Relaxed structures: I4/mcm W5Si3(110) on Pmn21 Ag3AsS4(010)

3 cells of W5Si3(110) on 2 of Ag3AsS4(010), with [1-1-3] along [101]; the film is strained by +4.6% and −3.4% in the plane and −0.1% along its normal. The learned potential PET-MAD placed the film on the substrate, for up to three pairs of terminations. DFT then relaxed up to 6 Å on each side of the interface, with the rest of the substrate held and the rest of the film rigid, and the same atoms of each slab alone.

The interface (48 Ag, 16 As, 64 S, 36 Si and 60 W atoms), relaxed in r2SCAN+rVV10:
224
Lattice="6.5578 7.7247 0 -6.5578 7.7247 0 0 0 53.76" pbc="T T F"
S -0.448 2.111 6.913
S -0.451 5.625 6.923
S -0.448 9.836 6.913
S -0.451 13.35 6.923
Ag -2.661 5.954 7.883
Ag 3.897 5.954 7.883
Ag -2.655 9.489 7.876
Ag 3.902 9.489 7.876
As 0.218 3.866 8.041
S 2.41 3.859 7.98
As 0.218 11.591 8.041
S 2.41 11.584 7.98
Ag -0.17 7.734 8.332
Ag 6.388 7.734 8.332
S -4.078 7.726 8.851
S 2.48 7.726 8.851
S -0.662 3.863 10.079
S -0.662 11.588 10.079
Ag -3.269 3.86 10.387
Ag -3.269 11.585 10.387
As -3.088 7.724 10.815
S -0.9 7.723 10.782
As 3.469 7.724 10.815
S 5.658 7.723 10.782
Ag 0.336 2.116 11.579
Ag 0.336 5.609 11.579
Ag 0.336 9.84 11.579
Ag 0.336 13.334 11.579
S -3.768 5.944 11.884
S 2.789 5.944 11.884
S -3.768 9.506 11.884
S 2.789 9.506 11.884
S -0.49 2.081 14.012
S -0.49 5.644 14.012
S -0.49 9.806 14.012
S -0.49 13.368 14.012
Ag -2.942 5.978 14.318
Ag 3.615 5.978 14.318
Ag -2.943 9.471 14.318
Ag 3.615 9.471 14.318
As 0.188 3.862 15.114
S 2.372 3.862 15.119
As 0.188 11.587 15.114
S 2.372 11.587 15.119
Ag -0.024 7.725 15.374
Ag 6.533 7.725 15.374
S -4.005 7.725 15.757
S 2.553 7.725 15.757
S -0.726 3.862 17.106
S -0.726 11.587 17.106
Ag 3.254 3.862 17.488
Ag 3.254 11.587 17.488
As -3.091 7.725 17.748
S -0.907 7.725 17.743
As 3.467 7.725 17.748
S 5.651 7.725 17.743
Ag 0.336 2.116 18.545
Ag 0.336 5.609 18.545
Ag 0.336 9.84 18.545
Ag 0.336 13.334 18.545
S -3.768 5.944 18.851
S 2.789 5.944 18.851
S -3.768 9.506 18.851
S 2.789 9.506 18.851
S -0.49 2.081 20.978
S -0.49 5.644 20.978
S -0.49 9.806 20.978
S -0.49 13.368 20.978
Ag -2.942 5.978 21.284
Ag 3.615 5.978 21.284
Ag -2.943 9.471 21.284
Ag 3.615 9.471 21.284
As 0.188 3.862 22.081
S 2.372 3.862 22.086
As 0.188 11.587 22.081
S 2.372 11.587 22.086
Ag -0.024 7.725 22.341
Ag 6.533 7.725 22.341
S -4.005 7.725 22.723
S 2.553 7.725 22.723
S -0.726 3.862 24.073
S -0.726 11.587 24.073
Ag 3.254 3.862 24.455
Ag 3.254 11.587 24.455
As -3.091 7.725 24.715
S -0.907 7.725 24.71
As 3.467 7.725 24.715
S 5.651 7.725 24.71
Ag 0.336 2.116 25.511
Ag 0.336 5.609 25.511
Ag 0.336 9.84 25.511
Ag 0.336 13.334 25.511
S -3.768 5.944 25.817
S 2.789 5.944 25.817
S -3.768 9.506 25.817
S 2.789 9.506 25.817
S -0.49 2.081 27.945
S -0.49 5.644 27.945
S -0.49 9.806 27.945
S -0.49 13.368 27.945
Ag -2.921 9.328 28.184
Ag 3.648 6.1 28.28
Ag -3.023 6.279 28.391
Ag 3.562 9.257 28.405
As 0.246 3.868 28.954
S 2.43 3.892 28.979
As 0.217 11.581 28.955
S 2.441 11.628 29.024
Ag 6.49 7.76 29.469
Ag -0.256 7.706 29.573
S 2.313 7.526 29.782
S -4.07 8.021 29.975
S -0.77 11.567 30.885
S -0.467 3.862 31.008
Ag -3.086 10.407 30.962
Ag 3.264 11.555 31.377
Ag 0.924 5.819 31.852
Ag 0.891 1.95 32.026
S -1.25 7.572 31.995
S 5.898 7.58 32.044
As 2.462 8.009 32.043
As -3.606 7.194 32.126
Ag 0.831 10.054 32.132
Ag 0.878 13.05 32.144
S 4.028 5.322 33.423
S 4.219 9.85 33.449
S -2.199 5.091 33.544
S -2.477 10.017 33.492
W -0.445 0.802 34.257
Si 0.929 3.348 34.253
W 2.178 6.536 34.336
W -0.496 6.662 34.266
Si 0.909 8.898 34.338
W -4.258 8.613 34.375
W 2.207 11.432 34.422
Si 0.916 13.958 34.419
W -0.338 11.432 34.47
W -1.367 3.56 35.218
W 3.211 3.806 35.194
W -3.322 6.278 35.331
W 3.196 8.819 35.349
W 5.17 6.256 35.355
W -1.384 8.888 35.353
W 0.937 4.948 36.579
W 0.933 2.39 36.678
Si -1.267 6.133 36.659
Si 3.11 6.26 36.701
W 0.885 7.555 36.717
Si -3.443 8.819 36.727
Si 5.282 8.854 36.684
W 0.895 10.111 36.709
Si 3.163 11.338 36.692
Si -1.335 11.479 36.7
W 0.951 12.702 36.734
W -5.645 7.529 36.754
W -1.384 3.671 38.07
W 5.166 6.239 38.098
W -3.309 6.272 38.073
W -1.393 8.822 38.094
W 3.232 8.79 38.093
W -3.338 11.379 38.074
Si 0.916 3.725 38.934
W -0.418 6.235 39.044
Si 0.92 8.822 38.975
W -0.418 11.389 39.046
W 2.269 11.401 39.044
Si 0.925 13.976 38.989
W -0.417 1.102 39.068
W 2.242 6.222 39.06
W -4.314 8.822 39.093
Si -2.36 4.955 40.093
Si 4.198 4.957 40.09
Si -2.359 7.532 40.09
Si 4.198 7.53 40.093
Si -2.36 10.105 40.093
Si 4.198 10.107 40.09
W -0.404 3.667 41.106
W 2.24 3.67 41.102
W -4.318 6.245 41.102
W -0.404 8.816 41.106
W 2.24 8.82 41.102
W -0.404 13.966 41.106
Si 0.919 1.095 41.219
Si 0.919 6.245 41.219
Si 0.919 11.395 41.219
W -1.398 6.244 42.103
W 3.235 6.244 42.102
W -3.322 8.818 42.102
W 5.159 8.819 42.103
W -1.399 11.394 42.103
W 3.235 11.393 42.102
W 0.918 2.379 43.445
W 0.921 4.959 43.447
W -5.637 7.534 43.447
W 0.918 7.529 43.445
W 0.921 10.109 43.447
W 0.918 12.679 43.445
Si -1.293 3.671 43.487
Si -3.429 6.238 43.486
Si 5.265 6.246 43.487
Si -1.293 8.821 43.487
Si 3.129 8.813 43.486
Si -3.429 11.388 43.486
W -1.358 6.244 44.87
W 3.195 6.242 44.872
W -3.363 8.817 44.872
W 5.199 8.819 44.87
W -1.358 11.394 44.87
W 3.195 11.392 44.872
W -0.421 3.664 45.806
W 2.261 3.661 45.809
W -4.297 6.236 45.809
W -0.421 8.814 45.806
W 2.261 8.811 45.809
W -0.421 13.964 45.806
Si 0.921 1.092 45.861
Si 0.921 6.242 45.861
Si 0.921 11.392 45.861
Si -2.353 4.956 46.915
Si 4.195 4.955 46.911
Si -2.363 7.53 46.911
Si 4.205 7.531 46.915
Si -2.353 10.106 46.915
Si 4.195 10.105 46.911

The strained slab of I4/mcm W5Si3(110) alone (36 Si and 60 W atoms), relaxed in r2SCAN+rVV10:
96
Lattice="6.5578 7.7247 0 -6.5578 7.7247 0 0 0 25.92" pbc="T T F"
Si 0.87 3.665 6.616
Si 0.872 8.812 6.612
Si 0.868 13.95 6.616
W -0.452 1.147 6.909
W -0.372 6.245 6.89
W 2.21 6.219 6.902
W -4.42 8.794 6.894
W -0.432 11.318 6.916
W 2.171 11.44 6.909
W -1.501 3.737 7.632
W 5.066 6.238 7.639
W -3.318 6.277 7.613
W -1.497 8.754 7.621
W 3.232 8.829 7.64
W -3.322 11.332 7.643
W 0.804 2.394 9.058
W 0.9 4.929 9.058
Si -1.345 6.174 9.097
Si 3.096 6.292 9.12
W -5.632 7.503 9.051
W 0.854 7.544 9.055
Si 5.202 8.638 9.114
Si -3.471 8.95 9.102
W 0.779 10.08 9.055
Si 3.091 11.159 9.107
Si -1.351 11.627 9.107
W 0.962 12.694 9.057
W -1.436 3.703 10.433
W 5.14 6.234 10.445
W -3.376 6.254 10.428
W -1.437 8.78 10.43
W 3.166 8.824 10.442
W -3.382 11.356 10.434
Si 0.872 3.663 11.339
Si 0.869 8.812 11.339
Si 0.875 13.965 11.338
W -0.465 1.112 11.424
W -0.454 6.246 11.436
W 2.21 6.229 11.433
W -4.357 8.798 11.436
W -0.464 11.355 11.422
W 2.206 11.415 11.429
Si -2.406 4.95 12.459
Si 4.152 4.951 12.456
Si -2.406 7.526 12.456
Si 4.151 7.525 12.459
Si -2.406 10.1 12.459
Si 4.152 10.101 12.456
W -0.45 3.661 13.472
W 2.193 3.665 13.468
W -4.365 6.239 13.468
W -0.45 8.811 13.472
W 2.193 8.814 13.468
W -0.45 13.961 13.472
Si 0.872 1.09 13.585
Si 0.872 6.24 13.585
Si 0.872 11.39 13.585
W -1.445 6.239 14.469
W 3.189 6.238 14.468
W -3.369 8.813 14.468
W 5.113 8.813 14.469
W -1.445 11.388 14.469
W 3.189 11.388 14.468
W 0.871 2.374 15.811
W 0.874 4.953 15.813
W -5.684 7.528 15.813
W 0.871 7.524 15.811
W 0.874 10.103 15.813
W 0.871 12.673 15.811
Si -1.339 3.666 15.853
Si 3.082 3.658 15.852
Si -3.475 6.233 15.852
Si 5.218 6.24 15.853
Si -1.339 8.815 15.853
Si 3.082 8.808 15.852
W -1.405 6.238 17.236
W 3.148 6.236 17.238
W -3.41 8.811 17.238
W 5.153 8.813 17.236
W -1.405 11.388 17.236
W 3.148 11.386 17.238
Si 0.874 1.087 18.227
W -0.468 3.659 18.173
W 2.214 3.655 18.175
W -4.344 6.23 18.175
Si 0.874 6.236 18.227
W -0.468 8.809 18.173
W 2.214 8.805 18.175
Si 0.874 11.386 18.227
W -0.468 13.959 18.173
Si 4.149 4.95 19.278
Si -2.399 4.95 19.281
Si -2.409 7.524 19.278
Si 4.158 7.525 19.281
Si -2.399 10.1 19.281
Si 4.148 10.099 19.278

The interface (48 Ag, 16 As, 64 S, 36 Si and 60 W atoms), relaxed in r2SCAN+rVV10:
224
Lattice="6.5578 7.7247 0 -6.5578 7.7247 0 0 0 53.76" pbc="T T F"
S -0.448 2.111 6.566
S -0.451 5.625 6.577
S -0.448 9.836 6.566
S -0.451 13.35 6.577
Ag -2.661 5.954 7.537
Ag 3.897 5.954 7.537
Ag -2.655 9.489 7.529
Ag 3.902 9.489 7.529
S 2.41 3.859 7.633
S 2.41 11.584 7.633
As 0.218 3.866 7.694
As 0.218 11.591 7.694
Ag -0.17 7.734 7.986
Ag 6.388 7.734 7.986
S -4.078 7.726 8.505
S 2.48 7.726 8.505
S -0.662 3.863 9.733
S -0.662 11.588 9.733
Ag -3.269 3.86 10.04
Ag -3.269 11.585 10.04
S -0.9 7.723 10.435
S 5.658 7.723 10.435
As -3.088 7.724 10.469
As 3.469 7.724 10.469
Ag 0.336 2.116 11.232
Ag 0.336 5.609 11.232
Ag 0.336 9.84 11.232
Ag 0.336 13.334 11.232
S -3.768 5.944 11.538
S 2.789 5.944 11.538
S -3.768 9.506 11.538
S 2.789 9.506 11.538
S -0.49 2.081 13.665
S -0.49 5.644 13.665
S -0.49 9.806 13.665
S -0.49 13.368 13.665
Ag -2.942 5.978 13.971
Ag 3.615 5.978 13.971
Ag -2.943 9.471 13.971
Ag 3.615 9.471 13.971
As 0.188 3.862 14.768
S 2.372 3.862 14.773
As 0.188 11.587 14.768
S 2.372 11.587 14.773
Ag -0.024 7.725 15.028
Ag 6.533 7.725 15.028
S -4.005 7.725 15.41
S 2.553 7.725 15.41
S -0.726 3.862 16.76
S -0.726 11.587 16.76
Ag 3.254 3.862 17.142
Ag 3.254 11.587 17.142
As -3.091 7.725 17.402
S -0.907 7.725 17.397
As 3.467 7.725 17.402
S 5.651 7.725 17.397
Ag 0.336 2.116 18.199
Ag 0.336 5.609 18.199
Ag 0.336 9.84 18.199
Ag 0.336 13.334 18.199
S -3.768 5.944 18.505
S 2.789 5.944 18.505
S -3.768 9.506 18.505
S 2.789 9.506 18.505
S -0.49 2.081 20.632
S -0.49 5.644 20.632
S -0.49 9.806 20.632
S -0.49 13.368 20.632
Ag -2.942 5.978 20.938
Ag 3.615 5.978 20.938
Ag -2.943 9.471 20.938
Ag 3.615 9.471 20.938
As 0.188 3.862 21.734
S 2.372 3.862 21.739
As 0.188 11.587 21.734
S 2.372 11.587 21.739
Ag -0.024 7.725 21.994
Ag 6.533 7.725 21.994
S -4.005 7.725 22.377
S 2.553 7.725 22.377
S -0.726 3.862 23.726
S -0.726 11.587 23.726
Ag 3.254 3.862 24.108
Ag 3.254 11.587 24.108
As -3.091 7.725 24.369
S -0.907 7.725 24.363
As 3.467 7.725 24.369
S 5.651 7.725 24.363
Ag 0.336 2.116 25.165
Ag 0.336 5.609 25.165
Ag 0.336 9.84 25.165
Ag 0.336 13.334 25.165
S -3.768 5.944 25.471
S 2.789 5.944 25.471
S -3.768 9.506 25.471
S 2.789 9.506 25.471
S -0.49 2.081 27.598
S -0.49 5.644 27.598
S -0.49 9.806 27.598
S -0.49 13.368 27.598
Ag 3.586 5.772 27.83
Ag 3.6 10.161 27.819
Ag -2.993 5.897 27.904
Ag -2.948 9.626 27.892
As 0.166 3.857 28.717
As 0.08 11.604 28.749
Ag 0.415 7.712 28.845
S 2.361 3.899 28.958
Ag -6.509 7.705 29.008
S 2.915 7.905 29
S 2.253 11.739 29.165
S -4.006 7.811 29.273
S -1.111 11.656 30.59
S -0.566 3.724 30.811
As 3.327 6.973 30.954
S -1.053 7.75 30.961
As -3.103 6.896 31.071
Ag 3.626 10.665 31.138
Ag -3.842 10.542 31.179
S 5.534 7.629 31.405
Ag 0.286 9.934 31.728
Ag 0.042 5.901 32.158
S 2.388 8.668 32.2
S -4.013 8.592 32.745
Ag -0.822 2.033 33.127
S 2.51 4.79 33.13
S 2.339 11.992 33.177
Ag -0.86 12.204 33.24
Si 5.679 7.109 33.603
Si -0.874 9.536 33.851
Si -0.865 4.51 33.958
Si 2.403 8.328 34.564
Si 2.407 3.17 34.757
Si -4.122 5.917 34.754
W -5.46 8.271 34.764
W -2.798 8.341 34.841
W 1.06 5.839 34.881
W 3.794 5.928 34.891
W 1.043 10.808 34.895
W 3.755 10.929 34.871
W 0.122 2.974 35.715
W 0.124 8.225 35.731
W 4.7 8.422 35.652
W -1.84 10.963 35.733
W 0.087 13.515 35.712
W -1.809 5.983 35.764
W 2.485 12.247 37.031
Si 0.183 0.537 37.119
W 2.357 4.46 37.069
W 2.466 7.085 37.145
W -4.164 9.636 37.149
W 2.356 9.625 37.105
Si -1.923 3.055 37.15
Si 4.632 5.65 37.161
Si 0.214 5.835 37.174
W -4.129 7.067 37.181
Si -1.919 8.438 37.166
Si 0.194 11.111 37.158
W 0.101 3.202 38.513
W -1.842 5.773 38.511
W 0.115 8.349 38.52
W 4.717 8.348 38.503
W -1.853 10.933 38.509
W 0.121 13.525 38.5
Si 2.405 3.239 39.389
Si -4.145 5.705 39.392
Si 2.416 8.382 39.399
W 1.088 5.782 39.499
W 3.733 5.78 39.501
W -5.469 8.357 39.499
W -2.825 8.355 39.501
W 1.088 10.932 39.499
W 3.733 10.93 39.501
Si -0.868 1.92 40.51
Si -0.868 4.494 40.513
Si -0.868 7.07 40.51
Si 5.69 7.069 40.513
Si -0.868 9.644 40.513
Si -0.868 12.22 40.51
W 1.088 3.205 41.526
W -2.826 5.783 41.522
W 1.088 8.355 41.526
W 3.731 8.358 41.522
W -2.826 10.933 41.522
W 1.088 13.505 41.526
Si 2.41 5.784 41.639
Si -4.147 8.359 41.639
Si 2.41 10.934 41.639
W 0.101 0.638 42.526
W -1.838 3.2 42.523
W 0.101 5.788 42.526
W 4.72 5.775 42.523
W -1.838 8.35 42.523
W 0.101 10.938 42.526
Si 0.192 3.187 43.877
W 2.429 4.507 43.883
Si -1.931 5.795 43.876
W -4.128 7.081 43.883
W 2.391 7.057 43.881
Si 0.192 8.336 43.877
Si 4.627 8.37 43.876
W -4.167 9.632 43.881
W 2.429 9.656 43.883
Si -1.931 10.945 43.876
W 2.391 12.207 43.881
Si 0.192 13.486 43.877
W 0.102 0.494 45.318
W -1.839 3.342 45.318
W 0.102 5.644 45.318
W 4.719 5.917 45.318
W -1.839 8.492 45.318
W 0.102 10.793 45.318
W 1.076 3.197 46.154
W -2.81 5.781 46.155
W 1.076 8.347 46.154
W 3.748 8.356 46.155
W -2.81 10.931 46.155
W 1.076 13.496 46.154
Si 2.414 5.782 46.295
Si -4.143 8.357 46.295
Si 2.415 10.932 46.295
Si -0.871 1.919 47.193
Si -0.871 7.069 47.193
Si -0.871 12.219 47.193

The strained slab of I4/mcm W5Si3(110) alone (36 Si and 60 W atoms), relaxed in r2SCAN+rVV10:
96
Lattice="6.5578 7.7247 0 -6.5578 7.7247 0 0 0 26.88" pbc="T T F"
Si -0.868 4.509 6.777
Si 5.69 7.084 6.777
Si -0.868 9.658 6.777
Si 2.41 3.223 7.617
Si -4.147 5.798 7.617
Si 2.41 8.37 7.617
W 1.057 5.786 7.829
W 3.765 5.806 7.829
W -5.501 8.362 7.828
W -2.793 8.38 7.828
W 1.057 10.937 7.829
W 3.765 10.956 7.828
W 0.072 3.063 8.638
W -1.809 5.954 8.638
W 0.072 8.213 8.638
W 4.749 8.53 8.638
W -1.809 11.103 8.638
W 0.073 13.362 8.638
W 2.381 4.485 10.032
W -4.175 7.06 10.032
W 2.44 7.106 10.032
W 2.382 9.635 10.031
W -4.12 9.681 10.032
W 2.44 12.256 10.032
Si 0.203 0.638 10.092
Si -1.94 3.225 10.094
Si 0.204 5.794 10.093
Si 4.617 5.797 10.094
Si -1.94 8.377 10.093
Si 0.203 10.941 10.093
W 0.107 3.215 11.425
W -1.843 5.802 11.425
W 0.107 8.365 11.425
W 4.715 8.377 11.425
W -1.844 10.952 11.425
W 0.107 13.515 11.425
Si 2.41 3.221 12.316
Si -4.148 5.796 12.315
Si 2.41 8.372 12.315
W 1.089 5.797 12.426
W 3.733 5.795 12.429
W -5.469 8.372 12.426
W -2.825 8.37 12.429
W 1.089 10.947 12.426
W 3.733 10.944 12.429
Si -0.867 1.935 13.437
Si -0.868 4.508 13.44
Si -0.867 7.085 13.437
Si 5.69 7.083 13.44
Si -0.868 9.658 13.44
Si -0.867 12.235 13.437
W -2.826 5.798 14.449
W 3.732 8.373 14.449
W -2.826 10.948 14.449
W 1.088 3.22 14.453
W 1.088 8.37 14.453
W 1.088 13.519 14.453
Si 2.411 5.798 14.566
Si -4.147 8.373 14.566
Si 2.411 10.948 14.566
W 0.101 0.653 15.453
W -1.838 3.215 15.451
W 0.101 5.803 15.453
W 4.72 5.79 15.451
W -1.838 8.365 15.451
W 0.101 10.953 15.453
Si 0.192 3.201 16.805
W 2.43 4.521 16.81
Si -1.931 5.81 16.804
W -4.128 7.096 16.81
W 2.392 7.072 16.808
Si 0.193 8.351 16.805
Si 4.627 8.385 16.804
W -4.166 9.646 16.808
W 2.43 9.671 16.81
Si -1.931 10.96 16.804
W 2.392 12.221 16.808
Si 0.193 13.501 16.805
W 0.102 0.508 18.245
W -1.838 3.357 18.246
W 0.102 5.658 18.245
W 4.719 5.932 18.246
W -1.838 8.507 18.246
W 0.102 10.808 18.245
W 1.077 3.212 19.082
W -2.81 5.796 19.082
W 1.077 8.361 19.082
W 3.748 8.371 19.082
W -2.81 10.946 19.082
W 1.077 13.511 19.082
Si 2.415 5.797 19.222
Si -4.143 8.372 19.222
Si 2.415 10.947 19.222
Si -0.87 1.934 20.12
Si -0.87 7.083 20.12
Si -0.87 12.233 20.12

The interface (48 Ag, 16 As, 64 S, 36 Si and 60 W atoms), relaxed in r2SCAN+rVV10:
224
Lattice="6.5578 7.7247 0 -6.5578 7.7247 0 0 0 53.76" pbc="T T F"
S -0.448 2.111 6.688
S -0.451 5.625 6.699
S -0.448 9.836 6.688
S -0.451 13.35 6.699
Ag -2.661 5.954 7.659
Ag 3.897 5.954 7.659
Ag -2.655 9.489 7.651
Ag 3.902 9.489 7.651
As 0.218 3.866 7.816
S 2.41 3.859 7.755
As 0.218 11.591 7.816
S 2.41 11.584 7.755
Ag -0.17 7.734 8.108
Ag 6.388 7.734 8.108
S -4.078 7.726 8.627
S 2.48 7.726 8.627
S -0.662 3.863 9.855
S -0.662 11.588 9.855
Ag -3.269 3.86 10.162
Ag -3.269 11.585 10.162
As -3.088 7.724 10.591
S -0.9 7.723 10.557
As 3.469 7.724 10.591
S 5.658 7.723 10.557
Ag 0.336 2.116 11.354
Ag 0.336 5.609 11.354
Ag 0.336 9.84 11.354
Ag 0.336 13.334 11.354
S -3.768 5.944 11.66
S 2.789 5.944 11.66
S -3.768 9.506 11.66
S 2.789 9.506 11.66
S -0.49 2.081 13.787
S -0.49 5.644 13.787
S -0.49 9.806 13.787
S -0.49 13.368 13.787
Ag -2.942 5.978 14.093
Ag 3.615 5.978 14.093
Ag -2.943 9.471 14.093
Ag 3.615 9.471 14.093
As 0.188 3.862 14.89
S 2.372 3.862 14.895
As 0.188 11.587 14.89
S 2.372 11.587 14.895
Ag -0.024 7.725 15.15
Ag 6.533 7.725 15.15
S -4.005 7.725 15.532
S 2.553 7.725 15.532
S -0.726 3.862 16.881
S -0.726 11.587 16.881
Ag 3.254 3.862 17.264
Ag 3.254 11.587 17.264
As -3.091 7.725 17.524
S -0.907 7.725 17.519
As 3.467 7.725 17.524
S 5.651 7.725 17.519
Ag 0.336 2.116 18.32
Ag 0.336 5.609 18.32
Ag 0.336 9.84 18.32
Ag 0.336 13.334 18.32
S -3.768 5.944 18.626
S 2.789 5.944 18.626
S -3.768 9.506 18.626
S 2.789 9.506 18.626
S -0.49 2.081 20.754
S -0.49 5.644 20.754
S -0.49 9.806 20.754
S -0.49 13.368 20.754
Ag -2.942 5.978 21.059
Ag 3.615 5.978 21.059
Ag -2.943 9.471 21.059
Ag 3.615 9.471 21.059
As 0.188 3.862 21.856
S 2.372 3.862 21.861
As 0.188 11.587 21.856
S 2.372 11.587 21.861
Ag -0.024 7.725 22.116
Ag 6.533 7.725 22.116
S -4.005 7.725 22.498
S 2.553 7.725 22.498
S -0.726 3.862 23.848
S -0.726 11.587 23.848
Ag 3.254 3.862 24.23
Ag 3.254 11.587 24.23
As -3.091 7.725 24.49
S -0.907 7.725 24.485
As 3.467 7.725 24.49
S 5.651 7.725 24.485
Ag 0.336 2.116 25.287
Ag 0.336 5.609 25.287
Ag 0.336 9.84 25.287
Ag 0.336 13.334 25.287
S -3.768 5.944 25.593
S 2.789 5.944 25.593
S -3.768 9.506 25.593
S 2.789 9.506 25.593
S -0.49 2.081 27.72
S -0.49 5.644 27.72
S -0.49 9.806 27.72
S -0.49 13.368 27.72
Ag -2.958 5.548 28.044
Ag 3.551 5.969 28.011
Ag -2.97 9.793 27.977
Ag 3.299 8.925 28.084
Ag 0.537 7.72 28.733
As 0.22 3.849 28.81
Ag -6.208 7.726 28.808
As 0.179 11.581 28.84
S 2.378 11.288 28.982
S -3.761 7.675 29.101
S 2.407 3.917 29.167
S 2.675 7.309 30.058
S -0.654 3.951 30.834
S -0.921 8.2 30.866
S -0.649 11.868 30.925
Ag -3.173 4.71 30.954
S 5.816 7.947 31.074
As -3.172 8.46 31.103
Ag 3.455 4.962 31.388
As 3.742 8.558 31.618
Ag -0.205 6.121 32.003
Ag 0.733 13.679 31.98
Ag 0.141 2.118 32.372
S -3.492 6.678 32.431
Ag -0.117 9.889 32.437
S 3.576 6.83 33.367
S -2.959 3.582 33.862
S -2.986 10.707 33.857
Si 0.293 5.869 34.343
Si 0.286 0.756 34.432
Si 0.381 8.477 34.4
Si 0.31 13.578 34.424
Si 0.29 3.279 34.521
Si 0.366 11.012 34.546
W 2.269 7.167 35.414
W 4.92 7.168 35.4
Si 3.592 9.611 35.437
Si 3.593 4.597 35.469
Si -2.976 7.145 35.467
W -1.599 4.619 35.591
W -4.341 9.649 35.606
W -1.585 9.674 35.59
W 2.23 12.354 35.576
W -0.668 7.151 36.437
W -0.683 1.941 36.532
W 1.308 4.645 36.458
W -5.271 7.14 36.481
W 1.313 9.675 36.539
W -0.686 12.348 36.498
Si 1.374 7.144 37.84
Si 5.794 7.134 37.845
W -2.961 11.027 37.801
W 3.604 10.992 37.784
Si 1.371 2.052 37.903
Si -0.735 4.641 37.892
W -2.967 5.883 37.865
W 3.582 5.863 37.859
W -2.972 8.415 37.866
W 3.589 8.426 37.867
Si -0.751 9.703 37.9
Si 1.374 12.314 37.889
W -0.667 1.986 39.279
W 1.29 4.577 39.265
W -5.279 7.148 39.253
W -0.654 7.151 39.252
W 1.291 9.721 39.277
W -0.667 12.302 39.263
Si 3.59 4.57 40.123
Si -2.968 7.145 40.123
Si 3.59 9.72 40.123
W -1.645 4.567 40.238
W 2.269 7.145 40.236
W 4.913 7.142 40.238
W -4.289 9.72 40.236
W -1.645 9.717 40.238
W 2.269 12.295 40.236
Si 0.313 3.283 41.247
Si 0.313 8.433 41.247
Si 0.313 13.582 41.247
Si 0.312 0.706 41.25
Si 0.312 5.856 41.25
Si 0.312 11.006 41.25
W -1.649 1.996 42.255
W 2.273 4.568 42.257
W -4.285 7.143 42.257
W -1.649 7.146 42.255
W 2.273 9.717 42.257
W -1.649 12.295 42.255
Si -2.967 4.574 42.36
Si 3.591 7.149 42.36
Si -2.967 9.723 42.36
W 1.283 1.996 43.267
W -0.658 4.569 43.267
W 1.283 7.146 43.267
W 5.899 7.144 43.267
W -0.658 9.719 43.267
W 1.283 12.296 43.267
Si -0.747 1.992 44.58
Si 1.373 4.575 44.578
W -2.968 5.837 44.645
W 3.593 5.882 44.639
Si -5.185 7.15 44.578
Si -0.747 7.142 44.58
W 3.59 8.412 44.645
W -2.965 8.457 44.639
Si 1.373 9.725 44.578
W -2.968 10.987 44.645
W 3.593 11.031 44.639
Si -0.747 12.292 44.58
W 1.289 1.997 46.002
W -0.66 4.569 46.005
W 1.289 7.147 46.002
W 5.898 7.144 46.005
W -0.66 9.718 46.005
W 1.289 12.296 46.002
W 2.306 4.561 46.805
W -4.252 7.136 46.805
W -1.704 7.138 46.8
W 2.306 9.711 46.805
W 4.854 9.713 46.8
W -1.704 12.288 46.8
Si -2.964 4.559 47.064
Si 3.594 7.134 47.064
Si -2.964 9.709 47.064

The strained slab of I4/mcm W5Si3(110) alone (36 Si and 60 W atoms), relaxed in r2SCAN+rVV10:
96
Lattice="6.5578 7.7247 0 -6.5578 7.7247 0 0 0 25.92" pbc="T T F"
Si 0.306 0.716 6.697
Si 0.307 3.291 6.696
Si 0.306 5.866 6.697
Si 0.307 8.441 6.697
Si 0.306 11.015 6.697
Si 0.307 13.59 6.696
Si 3.586 4.578 7.654
Si -2.972 7.152 7.654
Si 3.586 9.727 7.654
W -1.623 4.578 7.76
W 2.236 7.153 7.76
W 4.935 7.152 7.76
W -4.322 9.728 7.76
W -1.623 9.727 7.76
W 2.236 12.302 7.76
W -0.693 2.004 8.731
W 1.305 4.579 8.731
W -5.252 7.154 8.731
W -0.692 7.153 8.73
W 1.305 9.729 8.731
W -0.693 12.303 8.731
Si 1.383 2 10.088
Si -0.77 4.579 10.088
W 3.586 5.845 10.066
W -2.972 5.887 10.066
Si 1.383 7.151 10.088
Si 5.787 7.156 10.088
W -2.971 8.42 10.066
W 3.585 8.462 10.066
Si -0.77 9.732 10.088
W -2.974 11.037 10.066
W 3.586 10.995 10.066
Si 1.383 12.304 10.088
W -0.66 2.002 11.465
W 1.272 4.58 11.464
W -5.286 7.154 11.464
W -0.66 7.152 11.465
W 1.272 9.729 11.464
W -0.66 12.301 11.465
Si 3.584 4.58 12.338
Si -2.973 7.154 12.338
Si 3.584 9.729 12.338
W -1.65 4.577 12.454
W 2.264 7.154 12.452
W 4.908 7.152 12.454
W -4.294 9.729 12.452
W -1.65 9.727 12.454
W 2.264 12.304 12.452
Si 0.307 0.716 13.466
Si 0.307 3.292 13.463
Si 0.307 5.866 13.466
Si 0.308 8.442 13.463
Si 0.307 11.015 13.466
Si 0.307 13.592 13.463
W -1.654 2.005 14.471
W 2.268 4.577 14.472
W -4.29 7.152 14.472
W -1.654 7.155 14.471
W 2.268 9.727 14.472
W -1.654 12.305 14.471
Si -2.972 4.583 14.576
Si 3.586 7.158 14.576
Si -2.972 9.733 14.576
W 1.278 2.005 15.482
W -0.664 4.579 15.483
W 1.278 7.155 15.482
W 5.894 7.154 15.483
W -0.664 9.729 15.483
W 1.278 12.305 15.482
Si -0.752 2.002 16.796
Si 1.368 4.584 16.794
Si -5.19 7.159 16.794
Si -0.752 7.151 16.796
Si 1.368 9.734 16.794
Si -0.752 12.301 16.796
W -2.973 5.846 16.861
W 3.587 5.891 16.855
W 3.585 8.421 16.861
W -2.97 8.466 16.855
W -2.973 10.996 16.861
W 3.587 11.041 16.855
W 1.284 2.006 18.218
W -0.665 4.578 18.221
W 1.284 7.156 18.218
W 5.893 7.153 18.221
W -0.665 9.728 18.221
W 1.284 12.306 18.218
W 2.3 4.57 19.02
W -4.257 7.145 19.02
W -1.71 7.148 19.016
W 2.3 9.72 19.02
W 4.848 9.723 19.016
W -1.709 12.297 19.016
Si -2.969 4.568 19.28
Si 3.589 7.143 19.28
Si -2.969 9.718 19.28
